Relaxed structures from a DFT study of interstitial Ni at the C core of the basal 30° Shockley partial in SiC (P63mc)

They can include metastable forms and reference structures, such as a clean host or a free molecule. Learned potentials proposed many of the starting structures, and made any amorphous part.

The defect in the dipole's cell (C448NiSi448, charge +1, net moment 1 μB), relaxed in r2SCAN:
897
Lattice="19.1785 -20.1684 -0.681 18.2296 20.1684 0.7312 0 0 12.3107" pbc="T T T"
Si 20.821 -2.2 0.131
C 15.38 -0.331 0.075
C 17.267 -17.957 0.193
Si 20.83 -17.333 0.198
C 20.898 -5.354 0.241
Si 19.108 -4.73 0.228
C 19.054 -2.835 0.156
C 24.433 -2.801 0.185
Si 15.488 -2.224 0.187
Si 26.21 -2.137 0.197
C 15.551 -15.434 0.286
C 20.885 -15.443 0.251
Si 19.11 -14.809 0.261
C 19.14 -12.914 0.291
C 24.497 -12.923 0.317
Si 15.584 -12.288 0.324
Si 20.923 -12.289 0.292
C 15.591 -10.402 0.323
C 20.932 -10.398 0.303
Si 17.368 -9.772 0.302
Si 22.713 -9.762 0.324
C 17.361 -7.878 0.283
C 22.706 -7.861 0.318
Si 15.581 -7.262 0.297
Si 20.919 -7.245 0.284
C 15.559 -5.373 0.269
Si 13.779 -4.757 0.308
Si 24.474 -4.696 0.278
C 13.731 -2.858 0.268
C 10.265 -0.442 0.313
Si 11.958 0.219 0.266
C 13.805 -12.903 0.363
C 10.257 -10.388 0.425
C 26.287 -10.402 0.386
Si 12.036 -9.773 0.374
C 12.032 -7.888 0.354
Si 10.253 -7.279 0.413
Si 26.285 -7.211 0.393
C 10.249 -5.399 0.419
C 26.281 -5.3 0.359
Si 10.232 -2.297 0.391
Si 28.07 -9.766 0.453
C 28.066 -7.856 0.478
Si 8.475 -4.782 0.5
Si 29.894 -4.698 0.544
C 31.672 -5.351 0.597
C 8.48 -2.9 0.55
C 29.939 -2.802 0.604
C 3.219 -2.845 0.666
Si 4.996 -2.224 0.651
Si 31.751 -2.191 0.69
C 5.081 -0.329 0.746
Si 8.632 0.277 0.724
C 31.878 -0.297 0.837
Si 3.324 0.31 0.775
Si 35.416 0.321 0.839
Si 30.141 0.344 0.91
C 3.423 2.201 0.878
C 8.808 2.153 1.031
C 30.201 2.243 1.025
Si 7.021 2.808 0.961
Si 33.736 2.845 0.962
C 7.079 4.698 1.004
Si 5.292 5.346 0.971
Si 7.107 7.866 1.045
Si 28.48 2.972 1.142
Si 10.702 5.312 1.139
Si 32.016 5.375 1.069
C 10.691 7.216 1.129
C 28.49 4.828 1.163
Si 26.71 5.421 1.24
C 26.708 7.299 1.231
Si 12.475 7.859 1.208
Si 28.488 7.905 1.171
C 12.465 9.755 1.217
Si 24.926 10.4 1.226
C 24.928 12.283 1.221
Si 12.472 12.924 1.249
C 25 2.253 1.315
C 12.498 4.678 1.258
C 23.183 4.753 1.321
Si 16.083 5.352 1.327
Si 21.407 5.374 1.341
C 16.053 7.246 1.283
C 21.385 7.265 1.309
Si 17.831 7.878 1.304
Si 23.155 7.897 1.283
C 17.818 9.765 1.292
C 23.15 9.777 1.265
Si 14.249 10.392 1.262
Si 19.597 10.399 1.292
C 14.252 12.291 1.282
C 19.602 12.292 1.299
Si 17.826 12.915 1.308
Si 23.157 12.908 1.268
C 17.85 14.804 1.339
C 23.173 14.793 1.299
Si 16.078 15.438 1.339
Si 21.407 15.43 1.336
Si 25.076 0.353 1.436
C 14.348 2.185 1.426
C 19.709 2.215 1.426
Si 12.532 2.787 1.379
Si 17.925 2.838 1.425
Si 23.226 2.866 1.371
C 17.868 4.726 1.357
C 16.129 17.333 1.401
Si 17.918 17.963 1.418
C 23.345 -0.297 1.525
Si 19.812 0.32 1.53
C 17.998 19.858 1.497
C 18.06 -0.323 1.567
Si 14.522 0.295 1.631
C 19.927 -17.96 1.722
Si 18.162 -17.329 1.74
C 16.394 -2.847 1.725
C 21.732 -2.823 1.693
Si 18.154 -2.212 1.681
Si 23.504 -2.182 1.688
C 18.213 -15.439 1.794
Si 16.444 -14.805 1.824
Si 21.785 -14.812 1.801
C 21.816 -12.915 1.83
Si 18.25 -12.29 1.834
C 18.26 -10.402 1.839
Si 20.038 -9.768 1.838
C 14.696 -7.883 1.846
C 20.031 -7.872 1.824
Si 18.249 -7.255 1.815
C 18.227 -5.366 1.778
C 23.583 -5.335 1.819
Si 16.444 -4.743 1.789
Si 21.784 -4.719 1.774
C 27.207 -2.722 1.816
Si 12.854 -2.27 1.83
C 12.781 -0.383 1.79
C 16.47 -12.912 1.854
Si 12.923 -12.275 1.913
Si 23.602 -12.291 1.854
C 12.927 -10.397 1.904
C 23.609 -10.395 1.871
Si 14.703 -9.774 1.866
Si 25.392 -9.758 1.916
C 25.388 -7.848 1.921
Si 12.916 -7.272 1.882
Si 23.598 -7.23 1.861
C 12.9 -5.384 1.866
Si 11.12 -4.77 1.949
Si 27.191 -4.654 1.904
Si 9.364 -9.773 1.972
C 9.362 -7.895 1.957
Si 7.587 -7.277 2.02
Si 28.965 -7.223 2.035
C 7.595 -5.399 2.045
C 11.087 -2.853 1.967
C 28.975 -5.318 2.052
Si 5.833 -4.752 2.106
Si 7.644 -2.255 2.13
Si 29.051 -2.159 2.144
Si 32.579 -4.722 2.16
C 5.866 -2.858 2.169
C 32.63 -2.825 2.228
Si 2.343 -2.21 2.216
C 7.756 -0.357 2.248
Si 34.428 -2.201 2.267
C 2.417 -0.314 2.292
Si 0.662 0.318 2.316
Si 5.986 0.293 2.301
Si 27.635 0.551 2.348
C 34.517 -0.306 2.366
Si 32.759 0.329 2.402
Si 4.327 2.825 2.439
C 29.273 -0.293 2.455
C 6.105 2.182 2.46
C 32.843 2.22 2.496
C 4.387 4.717 2.493
Si 9.773 2.74 2.645
Si 31.091 2.861 2.566
C 9.791 4.652 2.636
C 31.124 4.751 2.614
Si 7.995 5.317 2.568
C 8.007 7.225 2.588
C 27.62 2.37 2.705
Si 29.369 5.419 2.694
C 29.376 7.297 2.702
Si 9.791 7.855 2.658
C 9.787 9.757 2.682
Si 11.569 10.395 2.747
Si 25.853 2.918 2.824
C 25.828 4.792 2.797
Si 13.402 5.332 2.802
Si 24.056 5.398 2.844
C 13.376 7.23 2.76
C 18.722 7.255 2.849
C 24.043 7.283 2.82
Si 15.157 7.868 2.81
Si 20.496 7.885 2.845
Si 25.818 7.904 2.776
C 15.144 9.759 2.807
C 20.486 9.771 2.829
C 25.815 9.779 2.757
Si 16.926 10.395 2.829
Si 22.262 10.402 2.808
C 11.569 12.301 2.773
C 16.931 12.291 2.842
C 22.266 12.291 2.81
Si 15.152 12.916 2.831
Si 20.493 12.914 2.838
C 11.605 2.125 2.898
C 22.36 2.23 2.929
C 15.196 4.714 2.867
C 20.53 4.736 2.892
Si 18.75 5.362 2.888
C 15.176 14.807 2.862
C 20.514 14.801 2.869
Si 18.746 15.435 2.888
C 18.792 17.329 2.946
C 26.055 -0.247 2.99
Si 22.451 0.335 3.044
C 17.047 2.206 2.975
Si 15.252 2.828 2.953
Si 20.583 2.848 2.951
C 15.447 -0.34 3.147
C 20.705 -0.312 3.089
Si 17.181 0.31 3.096
C 19.055 -2.835 3.234
Si 20.82 -2.2 3.211
C 17.266 -17.957 3.27
Si 20.826 -17.331 3.276
C 20.883 -15.441 3.329
Si 19.109 -14.808 3.339
C 15.571 -5.383 3.345
C 20.898 -5.355 3.32
Si 19.109 -4.731 3.306
C 13.765 -2.885 3.342
C 24.449 -2.787 3.261
Si 15.512 -2.231 3.262
Si 26.237 -2.117 3.28
Si 11.802 0.245 3.316
C 15.551 -15.434 3.363
C 13.805 -12.903 3.441
C 19.139 -12.913 3.369
C 24.498 -12.923 3.394
Si 15.584 -12.289 3.401
Si 20.922 -12.289 3.37
C 15.593 -10.405 3.399
C 20.931 -10.398 3.381
Si 17.37 -9.775 3.379
Si 22.713 -9.763 3.403
C 12.033 -7.895 3.431
C 17.365 -7.882 3.36
C 22.706 -7.863 3.396
Si 15.587 -7.268 3.375
Si 20.919 -7.245 3.362
C 26.283 -5.3 3.435
Si 13.794 -4.774 3.386
Si 24.48 -4.69 3.355
C 10.256 -10.389 3.503
C 26.287 -10.403 3.464
Si 12.036 -9.778 3.45
Si 28.07 -9.766 3.53
Si 10.252 -7.293 3.484
Si 26.285 -7.21 3.47
C 10.246 -5.421 3.49
C 28.067 -7.855 3.555
Si 8.474 -4.793 3.583
Si 29.893 -4.699 3.626
C 8.474 -2.916 3.646
Si 10.232 -2.324 3.597
C 31.671 -5.351 3.675
C 3.212 -2.846 3.739
C 29.935 -2.803 3.694
Si 4.986 -2.223 3.724
Si 31.746 -2.187 3.775
C 5.056 -0.327 3.806
Si 3.309 0.312 3.842
C 31.858 -0.293 3.933
Si 8.582 0.262 3.859
Si 35.417 0.321 3.915
Si 30.101 0.353 4.005
C 3.417 2.203 3.956
Si 7.025 2.805 4.035
Si 33.736 2.846 4.039
Si 5.293 5.346 4.047
C 8.807 2.139 4.102
C 30.204 2.241 4.11
C 7.079 4.696 4.082
Si 32.017 5.375 4.146
Si 7.108 7.863 4.122
C 10.218 -0.509 4.155
Si 28.474 2.928 4.229
C 28.486 4.804 4.244
Si 10.702 5.303 4.204
C 10.691 7.213 4.204
Si 28.486 7.906 4.249
C 12.506 4.687 4.328
Si 26.712 5.415 4.318
C 26.709 7.295 4.308
Si 12.474 7.857 4.284
C 12.465 9.754 4.294
C 23.149 9.777 4.342
Si 14.249 10.392 4.339
Si 24.926 10.399 4.303
C 24.927 12.282 4.297
Si 12.472 12.924 4.326
Si 23.156 12.907 4.344
C 24.999 2.262 4.389
Si 12.547 2.797 4.424
Si 23.227 2.866 4.446
C 17.869 4.726 4.435
C 23.183 4.754 4.398
Si 16.084 5.352 4.405
Si 21.407 5.374 4.419
C 16.054 7.246 4.361
C 21.384 7.265 4.386
Si 17.831 7.878 4.381
Si 23.155 7.897 4.361
C 17.818 9.765 4.37
Si 19.597 10.399 4.369
C 14.252 12.291 4.36
C 19.602 12.292 4.377
Si 17.826 12.915 4.386
C 17.85 14.804 4.417
C 23.17 14.791 4.373
Si 16.078 15.438 4.416
Si 21.404 15.429 4.412
Si 25.115 0.37 4.498
C 14.366 2.189 4.492
C 19.712 2.216 4.505
Si 17.927 2.838 4.504
C 16.129 17.333 4.477
Si 17.916 17.963 4.495
C 23.365 -0.289 4.587
Si 19.816 0.32 4.614
C 17.996 19.859 4.573
C 12.866 -0.376 4.743
C 18.068 -0.322 4.655
Si 14.558 0.294 4.66
C 19.926 -17.96 4.801
Si 18.161 -17.329 4.819
C 16.401 -2.85 4.808
C 21.735 -2.82 4.769
Si 18.159 -2.212 4.763
Si 23.508 -2.174 4.761
C 18.212 -15.439 4.873
Si 16.443 -14.805 4.903
Si 21.784 -14.81 4.878
C 16.469 -12.912 4.933
C 21.816 -12.914 4.908
Si 18.25 -12.291 4.913
Si 23.603 -12.293 4.931
C 18.26 -10.403 4.918
C 23.609 -10.397 4.949
Si 14.708 -9.781 4.944
Si 20.038 -9.769 4.917
C 14.708 -7.897 4.923
C 20.032 -7.873 4.903
Si 18.25 -7.256 4.894
Si 23.598 -7.23 4.938
C 12.931 -5.428 4.941
C 18.229 -5.367 4.857
C 23.584 -5.335 4.894
Si 16.447 -4.746 4.869
Si 21.786 -4.717 4.851
C 27.197 -2.731 4.897
Si 12.884 -2.276 4.878
Si 12.924 -12.276 4.99
C 12.929 -10.398 4.983
Si 25.393 -9.759 4.993
C 9.362 -7.895 5.037
C 25.388 -7.848 4.999
Si 12.931 -7.296 4.959
Si 11.157 -4.847 5.013
Si 27.188 -4.657 4.982
C 11.174 -3.015 5.013
Si 9.364 -9.775 5.051
Si 7.586 -7.281 5.099
Si 28.965 -7.224 5.113
C 7.588 -5.406 5.123
C 28.973 -5.322 5.13
Si 5.824 -4.759 5.182
Si 32.581 -4.723 5.237
C 5.838 -2.87 5.243
Si 7.597 -2.255 5.199
Si 29.022 -2.147 5.223
C 32.635 -2.828 5.304
Si 2.341 -2.21 5.293
Si 34.43 -2.201 5.343
C 7.606 -0.36 5.302
C 2.416 -0.314 5.37
C 34.525 -0.306 5.441
Si 0.659 0.318 5.394
Si 5.914 0.3 5.373
C 29.161 -0.263 5.516
Si 32.771 0.331 5.471
C 6.094 2.186 5.535
Si 4.324 2.832 5.516
C 32.847 2.221 5.574
Si 31.095 2.864 5.64
C 4.385 4.72 5.57
Si 8 5.312 5.641
Si 9.799 2.739 5.693
C 9.798 4.65 5.708
C 31.126 4.752 5.691
C 8.008 7.221 5.666
Si 9.792 7.852 5.733
C 27.591 2.373 5.778
Si 29.371 5.421 5.763
C 13.376 7.232 5.838
C 29.377 7.298 5.777
C 9.787 9.755 5.759
C 25.815 9.779 5.834
Si 11.569 10.394 5.824
C 10.248 -0.521 5.911
Si 25.838 2.929 5.899
C 15.195 4.715 5.945
C 25.822 4.798 5.877
Si 13.402 5.334 5.875
Si 24.052 5.401 5.922
C 18.722 7.255 5.927
C 24.042 7.285 5.898
Si 15.157 7.869 5.888
Si 20.496 7.885 5.923
Si 25.817 7.903 5.853
C 15.144 9.759 5.884
C 20.486 9.77 5.907
Si 16.926 10.395 5.906
Si 22.262 10.402 5.886
C 11.569 12.3 5.85
C 16.931 12.29 5.92
C 22.266 12.29 5.887
Si 15.152 12.915 5.908
Si 20.493 12.914 5.916
C 15.177 14.806 5.94
C 20.513 14.801 5.947
C 25.948 -0.285 6.047
C 11.646 2.151 5.951
C 22.363 2.23 6.007
Si 15.252 2.828 6.023
Si 20.584 2.848 6.029
C 20.53 4.736 5.97
Si 18.751 5.362 5.967
Si 18.745 15.435 5.965
C 18.79 17.329 6.024
Si 22.463 0.336 6.116
Si 27.59 0.555 6.141
C 17.046 2.206 6.053
C 15.433 -0.336 6.223
C 20.714 -0.311 6.169
Si 11.884 0.26 6.168
Si 17.173 0.311 6.178
C 17.266 -17.957 6.349
C 19.057 -2.835 6.316
C 24.433 -2.8 6.34
Si 15.511 -2.227 6.34
Si 20.824 -2.2 6.29
Si 20.827 -17.331 6.354
C 15.55 -15.434 6.442
C 20.884 -15.441 6.407
Si 19.109 -14.808 6.417
C 19.139 -12.913 6.447
Si 20.923 -12.29 6.448
C 17.365 -7.882 6.439
Si 20.92 -7.245 6.44
C 15.571 -5.382 6.424
C 20.899 -5.354 6.398
Si 19.11 -4.731 6.385
Si 24.474 -4.696 6.434
C 13.764 -2.88 6.415
Si 26.209 -2.137 6.352
C 13.805 -12.903 6.52
C 24.501 -12.928 6.471
Si 15.584 -12.29 6.48
C 15.593 -10.405 6.48
C 20.932 -10.399 6.459
C 26.288 -10.405 6.542
Si 12.037 -9.778 6.53
Si 17.37 -9.775 6.458
Si 22.713 -9.763 6.481
C 12.034 -7.896 6.51
C 22.707 -7.862 6.474
Si 15.587 -7.268 6.453
Si 26.284 -7.211 6.548
C 26.281 -5.3 6.514
Si 13.793 -4.772 6.459
Si 10.255 -2.334 6.483
C 10.256 -10.391 6.582
Si 28.07 -9.767 6.607
C 28.066 -7.856 6.633
Si 10.252 -7.295 6.568
C 10.248 -5.425 6.567
Si 8.478 -4.792 6.647
Si 29.894 -4.698 6.699
C 8.487 -2.911 6.687
Si 8.654 0.236 6.75
C 31.672 -5.351 6.752
C 3.208 -2.848 6.819
C 29.939 -2.802 6.759
Si 4.98 -2.226 6.801
Si 31.752 -2.192 6.846
C 5.036 -0.331 6.892
Si 3.299 0.312 6.928
C 31.879 -0.297 6.993
Si 35.415 0.321 6.995
C 3.418 2.202 7.034
Si 30.141 0.344 7.066
Si 7.044 2.785 7.1
Si 33.736 2.845 7.118
Si 5.299 5.338 7.122
C 8.847 2.106 7.152
C 30.201 2.243 7.181
C 7.09 4.681 7.156
Si 32.016 5.374 7.225
Si 7.11 7.861 7.198
Si 28.48 2.972 7.297
C 28.49 4.828 7.318
Si 10.701 5.302 7.276
C 10.691 7.212 7.282
Si 28.487 7.904 7.327
C 12.505 4.693 7.407
Si 26.71 5.421 7.395
C 16.053 7.247 7.439
C 26.708 7.298 7.386
Si 12.474 7.857 7.361
Si 23.155 7.897 7.439
C 12.465 9.754 7.372
C 17.818 9.765 7.448
C 23.149 9.776 7.42
Si 14.249 10.391 7.417
Si 19.597 10.399 7.447
Si 24.926 10.398 7.382
C 14.252 12.291 7.437
C 24.927 12.28 7.377
Si 12.472 12.924 7.404
Si 23.155 12.905 7.423
C 25 2.253 7.471
Si 12.552 2.807 7.481
Si 23.226 2.865 7.527
C 17.868 4.726 7.514
C 23.183 4.753 7.477
Si 16.083 5.353 7.482
Si 21.407 5.373 7.498
C 21.384 7.265 7.464
Si 17.83 7.878 7.459
C 19.602 12.292 7.455
Si 17.826 12.915 7.464
C 17.85 14.804 7.495
C 23.168 14.788 7.453
Si 16.078 15.438 7.495
Si 21.403 15.428 7.491
Si 25.076 0.353 7.593
C 14.357 2.191 7.567
C 19.709 2.215 7.583
Si 17.925 2.838 7.581
C 16.128 17.333 7.556
Si 17.916 17.963 7.574
C 12.766 -0.377 7.749
C 18.06 -0.321 7.734
C 23.346 -0.297 7.683
Si 14.511 0.299 7.718
Si 19.812 0.32 7.693
C 17.996 19.858 7.654
Si 18.155 -2.211 7.842
Si 23.504 -2.182 7.845
C 19.927 -17.96 7.879
Si 18.162 -17.329 7.897
C 18.227 -5.365 7.935
Si 16.444 -4.742 7.947
Si 21.784 -4.719 7.931
C 16.395 -2.845 7.889
C 21.733 -2.823 7.851
Si 12.852 -2.265 7.933
C 18.213 -15.44 7.95
Si 16.444 -14.805 7.98
Si 21.788 -14.814 7.955
C 16.47 -12.913 8.011
C 21.818 -12.917 7.985
Si 18.25 -12.29 7.991
Si 23.605 -12.295 8.008
C 18.26 -10.402 7.996
C 23.61 -10.399 8.026
Si 14.704 -9.775 8.022
Si 20.038 -9.769 7.995
C 14.698 -7.884 8.001
C 20.031 -7.872 7.98
Si 12.919 -7.275 8.036
Si 18.249 -7.255 7.972
Si 23.598 -7.23 8.017
C 12.905 -5.39 8.017
C 23.583 -5.335 7.975
C 27.207 -2.722 7.971
Si 12.923 -12.276 8.069
C 12.928 -10.397 8.062
Si 9.364 -9.774 8.13
Si 25.392 -9.759 8.07
C 9.362 -7.896 8.117
C 25.388 -7.849 8.076
Si 11.126 -4.783 8.079
Si 27.191 -4.654 8.059
C 11.098 -2.88 8.064
Si 7.587 -7.278 8.175
Si 28.965 -7.223 8.19
C 7.593 -5.401 8.196
C 28.975 -5.318 8.207
Si 5.829 -4.758 8.257
Si 32.579 -4.722 8.316
C 5.856 -2.867 8.313
Si 7.632 -2.273 8.254
Si 29.051 -2.159 8.299
C 7.713 -0.381 8.296
C 32.63 -2.826 8.384
Si 2.341 -2.211 8.373
Si 34.428 -2.201 8.423
Si 5.965 0.283 8.414
C 2.416 -0.315 8.455
C 34.517 -0.306 8.523
Si 0.661 0.318 8.476
Si 27.636 0.551 8.503
C 29.274 -0.293 8.61
Si 32.759 0.329 8.558
C 6.12 2.17 8.608
Si 4.335 2.822 8.591
C 4.392 4.712 8.646
C 32.843 2.22 8.652
Si 31.091 2.861 8.722
Si 8 5.308 8.716
C 8.008 7.218 8.744
Si 9.796 2.734 8.75
C 9.796 4.644 8.783
C 31.124 4.751 8.77
Si 29.369 5.419 8.85
Si 9.791 7.853 8.809
C 9.786 9.755 8.836
C 27.62 2.369 8.86
C 13.376 7.233 8.916
C 29.376 7.297 8.858
Si 25.818 7.904 8.932
C 25.815 9.779 8.913
Si 11.569 10.394 8.901
C 11.569 12.3 8.928
C 11.638 2.15 9.022
Si 25.853 2.919 8.98
C 15.192 4.714 9.022
C 20.529 4.736 9.048
C 25.828 4.792 8.953
Si 13.401 5.337 8.952
Si 18.749 5.362 9.045
Si 24.056 5.398 9
C 18.721 7.255 9.005
C 24.043 7.283 8.976
Si 15.157 7.869 8.966
Si 20.495 7.885 9.001
C 15.144 9.759 8.962
C 20.486 9.77 8.985
Si 16.926 10.395 8.984
Si 22.262 10.402 8.964
C 16.931 12.291 8.998
C 22.266 12.29 8.966
Si 15.152 12.916 8.986
Si 20.493 12.913 8.994
C 15.176 14.807 9.018
C 20.514 14.8 9.026
Si 18.745 15.435 9.044
C 26.056 -0.247 9.146
C 17.039 2.206 9.131
C 22.358 2.23 9.085
Si 15.248 2.828 9.1
Si 20.581 2.848 9.108
C 18.791 17.329 9.102
C 20.702 -0.312 9.249
Si 11.856 0.25 9.194
Si 17.15 0.311 9.25
Si 22.45 0.335 9.202
C 15.387 -0.33 9.293
C 17.267 -17.957 9.426
Si 20.831 -17.334 9.43
C 19.052 -2.834 9.394
C 24.45 -2.788 9.417
Si 15.491 -2.222 9.415
Si 20.819 -2.2 9.369
Si 26.238 -2.118 9.436
C 15.551 -15.434 9.519
C 20.886 -15.444 9.484
Si 19.11 -14.81 9.494
C 19.14 -12.914 9.525
C 24.502 -12.93 9.549
Si 20.924 -12.29 9.525
C 20.932 -10.399 9.536
Si 17.368 -9.772 9.535
C 17.361 -7.878 9.516
Si 15.582 -7.262 9.53
Si 20.919 -7.245 9.518
C 15.561 -5.373 9.5
C 20.897 -5.354 9.476
Si 13.781 -4.758 9.537
Si 19.107 -4.73 9.463
Si 24.48 -4.69 9.511
C 13.734 -2.857 9.488
C 13.806 -12.903 9.597
Si 15.584 -12.288 9.557
C 15.592 -10.403 9.556
C 26.287 -10.403 9.618
Si 12.036 -9.773 9.607
Si 22.713 -9.764 9.558
C 12.032 -7.889 9.587
C 22.706 -7.863 9.551
Si 10.253 -7.282 9.64
Si 26.285 -7.211 9.625
C 10.249 -5.404 9.641
C 26.283 -5.3 9.59
C 10.215 -0.49 9.605
C 10.256 -10.387 9.66
Si 28.07 -9.766 9.685
C 28.067 -7.856 9.71
Si 8.472 -4.788 9.731
Si 10.232 -2.33 9.658
C 31.671 -5.351 9.831
Si 29.893 -4.7 9.782
C 8.472 -2.91 9.781
C 29.935 -2.804 9.849
C 3.217 -2.846 9.895
Si 4.995 -2.228 9.876
Si 31.746 -2.187 9.93
Si 8.544 0.201 9.872
C 5.085 -0.331 9.958
Si 3.324 0.309 9.999
C 31.858 -0.293 10.089
Si 35.418 0.321 10.072
C 3.426 2.199 10.109
Si 30.101 0.353 10.161
C 8.857 2.102 10.24
Si 7.029 2.782 10.193
Si 33.737 2.846 10.195
C 7.093 4.677 10.236
Si 5.297 5.336 10.201
C 30.204 2.241 10.265
Si 32.017 5.375 10.302
Si 7.109 7.864 10.274
Si 28.474 2.928 10.384
C 28.486 4.804 10.4
Si 10.701 5.307 10.351
C 10.69 7.213 10.358
Si 12.474 7.857 10.44
Si 28.487 7.907 10.405
C 12.464 9.753 10.45
C 24.999 2.262 10.545
C 12.502 4.694 10.485
Si 26.713 5.416 10.474
C 16.052 7.245 10.517
C 21.385 7.266 10.542
C 26.709 7.296 10.464
Si 17.83 7.877 10.537
Si 23.155 7.897 10.516
C 17.817 9.765 10.525
C 23.15 9.777 10.498
Si 14.249 10.391 10.495
Si 19.597 10.399 10.525
Si 24.926 10.4 10.459
C 14.252 12.29 10.515
C 19.602 12.292 10.533
C 24.929 12.284 10.454
Si 12.471 12.924 10.482
Si 17.826 12.915 10.542
Si 23.157 12.907 10.501
C 23.172 14.791 10.53
C 14.355 2.196 10.649
Si 12.559 2.815 10.571
Si 23.227 2.867 10.601
C 17.865 4.725 10.591
C 23.183 4.754 10.554
Si 16.08 5.351 10.561
Si 21.407 5.374 10.574
C 17.85 14.804 10.573
Si 16.079 15.438 10.572
Si 21.406 15.429 10.568
C 16.13 17.333 10.634
C 23.365 -0.289 10.742
Si 25.115 0.37 10.653
C 19.705 2.215 10.662
Si 17.92 2.837 10.66
Si 17.918 17.963 10.652
C 17.999 19.858 10.733
C 18.043 -0.321 10.809
Si 14.496 0.31 10.816
Si 19.802 0.32 10.769
C 21.736 -2.821 10.924
Si 18.146 -2.211 10.918
Si 23.509 -2.174 10.917
C 12.742 -0.349 10.911
C 19.931 -17.961 10.956
Si 18.163 -17.33 10.974
C 18.214 -15.44 11.028
Si 21.786 -14.813 11.033
Si 18.246 -7.253 11.049
C 18.222 -5.363 11.013
C 23.584 -5.335 11.049
Si 16.437 -4.739 11.024
Si 21.786 -4.717 11.007
C 16.382 -2.842 10.964
Si 12.84 -2.258 11.032
Ni 10.548 0.764 11.008
Si 16.444 -14.806 11.058
C 16.47 -12.912 11.088
C 21.817 -12.916 11.063
Si 12.923 -12.274 11.146
Si 18.25 -12.29 11.068
Si 23.604 -12.293 11.086
C 12.927 -10.394 11.138
C 18.259 -10.401 11.073
C 23.61 -10.397 11.103
Si 14.705 -9.774 11.099
Si 20.038 -9.768 11.072
Si 25.393 -9.758 11.148
C 14.7 -7.886 11.078
C 20.029 -7.872 11.058
Si 12.923 -7.277 11.114
Si 23.598 -7.23 11.093
C 12.912 -5.398 11.096
Si 27.189 -4.658 11.138
C 27.198 -2.732 11.052
Si 9.366 -9.768 11.207
C 9.365 -7.885 11.193
C 25.388 -7.848 11.153
Si 11.136 -4.803 11.17
C 11.118 -2.937 11.169
Si 7.588 -7.276 11.255
Si 28.965 -7.224 11.268
C 7.592 -5.399 11.279
C 28.973 -5.322 11.285
Si 5.828 -4.757 11.338
Si 32.581 -4.723 11.392
C 5.852 -2.867 11.398
Si 7.618 -2.258 11.354
Si 29.022 -2.147 11.378
C 7.693 -0.362 11.449
C 32.635 -2.828 11.459
Si 2.349 -2.211 11.45
Si 34.43 -2.201 11.499
C 2.433 -0.315 11.529
Si 5.96 0.288 11.527
C 34.524 -0.307 11.597
Si 0.669 0.317 11.551
Si 32.771 0.331 11.627
C 29.161 -0.263 11.671
C 6.108 2.178 11.693
C 32.847 2.221 11.729
Si 4.329 2.826 11.67
C 4.389 4.716 11.725
Si 31.095 2.864 11.796
C 31.126 4.752 11.847
Si 7.987 5.325 11.8
C 8.005 7.227 11.821
C 27.591 2.373 11.933
Si 9.757 2.818 11.918
C 9.791 4.683 11.868
Si 29.371 5.422 11.918
C 29.377 7.298 11.932
Si 9.791 7.854 11.889
C 9.787 9.755 11.914
C 25.822 4.799 12.032
Si 13.398 5.331 12.037
C 13.374 7.229 11.996
Si 15.156 7.868 12.044
Si 25.818 7.906 12.008
C 15.143 9.758 12.04
C 25.817 9.782 11.99
Si 11.569 10.395 11.979
Si 22.262 10.403 12.042
C 11.569 12.3 12.006
C 22.267 12.292 12.043
C 11.634 2.166 12.121
Si 25.838 2.929 12.054
C 15.19 4.712 12.103
C 20.53 4.736 12.125
Si 18.75 5.362 12.122
Si 24.053 5.402 12.077
C 18.722 7.255 12.082
C 24.043 7.286 12.053
Si 20.496 7.885 12.078
C 20.486 9.771 12.062
Si 16.926 10.395 12.062
C 16.931 12.29 12.075
Si 15.152 12.915 12.064
Si 20.494 12.914 12.072
C 15.177 14.806 12.095
C 20.516 14.802 12.103
Si 18.747 15.436 12.121
C 25.949 -0.285 12.202
C 17.035 2.205 12.211
C 22.362 2.23 12.162
Si 15.243 2.827 12.189
Si 20.583 2.848 12.184
C 18.795 17.33 12.18
C 20.71 -0.312 12.318
Si 17.146 0.311 12.332
Si 22.461 0.335 12.268
Si 27.59 0.555 12.296
